Relaxed structures from a DFT study of Sn on Si's site next to a vacancy of O in SiO2 (P3221)

They can include metastable forms, forms that only their symmetry keeps from distorting, and reference structures, such as a clean host or a free molecule. Many lattices were held, and may come from another functional. Learned potentials proposed many of the starting structures, and made any amorphous part.

A supercell with the defect (95 O, 47 Si and 1 Sn atoms, charge +2), relaxed in r2SCAN:
143
Lattice="-12.2981 4.2602 0 -2.4596 -12.7805 0 7.3788 4.2602 10.8321" pbc="T T T"
Si -6.103 -10.484 0.012
Si -11.009 -2.004 0.002
Si -6.11 -1.902 0.041
Si -8.6 2.34 0.033
Si -8.496 -6.279 0.051
Sn -13.087 -7.374 0.387
O -2.173 -6.155 0.438
O -4.631 -10.295 0.647
O -7.017 -6.021 0.626
O -11.733 -6.02 0.661
O -9.566 -1.747 0.673
O -4.653 -1.693 0.706
O -12.003 2.703 0.653
O -7.166 2.66 0.678
O -4.591 -6.769 1.143
O -12.026 -2.519 1.145
O -2.171 -2.408 1.145
O -4.692 1.813 1.145
O -7.103 -2.494 1.171
O -9.602 1.798 1.174
O -9.37 -6.916 1.28
O -2.222 -11.125 1.484
Si -1.231 -6.594 1.69
Si -6.043 -6.541 1.814
Si -8.561 -2.269 1.824
Si -3.636 -2.262 1.833
Si -11.08 1.99 1.798
Si -6.137 2.073 1.8
Si -3.748 -10.813 1.894
Si -10.818 -6.571 1.882
O -1.735 -7.995 2.315
O -11.727 -7.937 2.331
O 0.639 -3.667 2.313
O -6.57 -7.932 2.44
O -4.131 -3.687 2.413
O -6.72 0.696 2.402
O -9.099 -3.657 2.455
O -1.902 0.597 2.453
O -1.242 -5.434 2.833
O -3.669 -9.677 3.037
O -5.987 -5.437 2.99
O -8.469 -1.155 3.002
O 1.28 -1.19 3.008
O -6.044 3.146 3.002
O -10.767 -5.608 3.143
O -3.582 -1.254 3.101
Si -2.636 -8.54 3.545
Si -0.261 -4.339 3.493
Si -7.51 -8.517 3.618
Si -5.051 -4.279 3.613
Si -7.506 -0.021 3.612
Si -9.952 -4.306 3.662
Si -2.668 -0.069 3.7
Si 2.187 -0.031 3.652
O -3.492 -7.31 4.126
O -8.445 -7.354 4.239
O -11.065 -3.281 4.211
O -1.102 -3.17 4.22
O -5.985 -3.132 4.264
O 1.33 1.135 4.312
O -3.584 1.04 4.42
O -8.432 1.076 4.403
O 0.721 -4.991 4.596
O -1.685 -9.125 4.721
O -6.46 -0.598 4.695
O -4.126 -4.873 4.804
O -8.954 -4.808 4.83
O -1.568 -0.641 4.752
O -9.176 3.58 4.808
O -4.121 3.609 4.772
Si 1.248 -6.345 5.291
Si -3.563 -6.28 5.358
Si -8.478 -6.24 5.41
Si -5.998 -1.982 5.396
Si -1.054 -2.038 5.365
Si -8.435 2.303 5.418
Si 1.297 2.313 5.438
Si -3.602 2.254 5.481
O -9.519 -1.887 5.766
O 0.484 -1.868 5.936
O -6.995 -6.081 6.013
O -2.118 -6.033 6.032
O 2.786 2.528 6.022
O -7.016 2.77 5.983
O -4.532 -1.814 6.06
O -2.153 2.484 6.134
O -4.544 -6.935 6.471
O 0.348 -6.728 6.577
O -1.999 -2.474 6.601
O -7.057 -2.35 6.57
O 0.33 1.85 6.645
O -7.035 6.059 6.571
O -4.627 1.83 6.668
O 2.988 -2.573 6.844
Si -8.585 -2.183 7.047
Si -5.992 -6.686 7.115
Si -1.12 -6.499 7.213
Si -3.486 -2.272 7.204
Si 3.802 2.074 7.196
Si -6.087 2.185 7.194
Si 1.316 -2.193 7.268
Si -1.132 2.044 7.309
O -6.889 0.845 7.65
O -3.95 -3.715 7.813
O -4.125 4.773 7.812
O -1.642 -7.856 7.91
O 3.261 -7.737 7.876
O 0.861 -3.566 7.938
O 3.291 0.703 7.886
O 3.491 -5.125 7.997
O -1.579 0.646 7.989
Si 3.881 -3.594 8.084
O -5.84 -5.579 8.283
O -1.048 -5.342 8.344
O 1.387 -0.987 8.306
O 3.868 3.222 8.325
O -3.456 -1.166 8.376
O -6.089 3.204 8.434
O -1.102 3.208 8.437
Si -5.062 -4.304 8.793
Si 2.306 -8.406 8.995
Si -0.142 -4.222 9.049
Si 2.302 0.152 9.035
Si -5.062 4.298 9.045
Si -2.58 -0.008 9.086
Si -0.163 4.358 9.063
O -6.105 -3.176 9.329
O 3.506 -2.947 9.477
O 1.361 1.306 9.638
O -1.091 5.584 9.627
O 1.324 -7.312 9.653
O -1.098 -3.078 9.658
O -3.551 1.141 9.667
O -5.913 5.514 9.674
O 0.784 -4.817 10.224
O 3.173 -0.502 10.235
O -4.147 3.651 10.202
O 5.71 3.752 10.157
O -4.378 -4.744 10.302
O -1.734 -0.642 10.319
O 0.708 3.764 10.293
Si 3.68 -1.944 10.761
Si 6.206 2.375 10.819
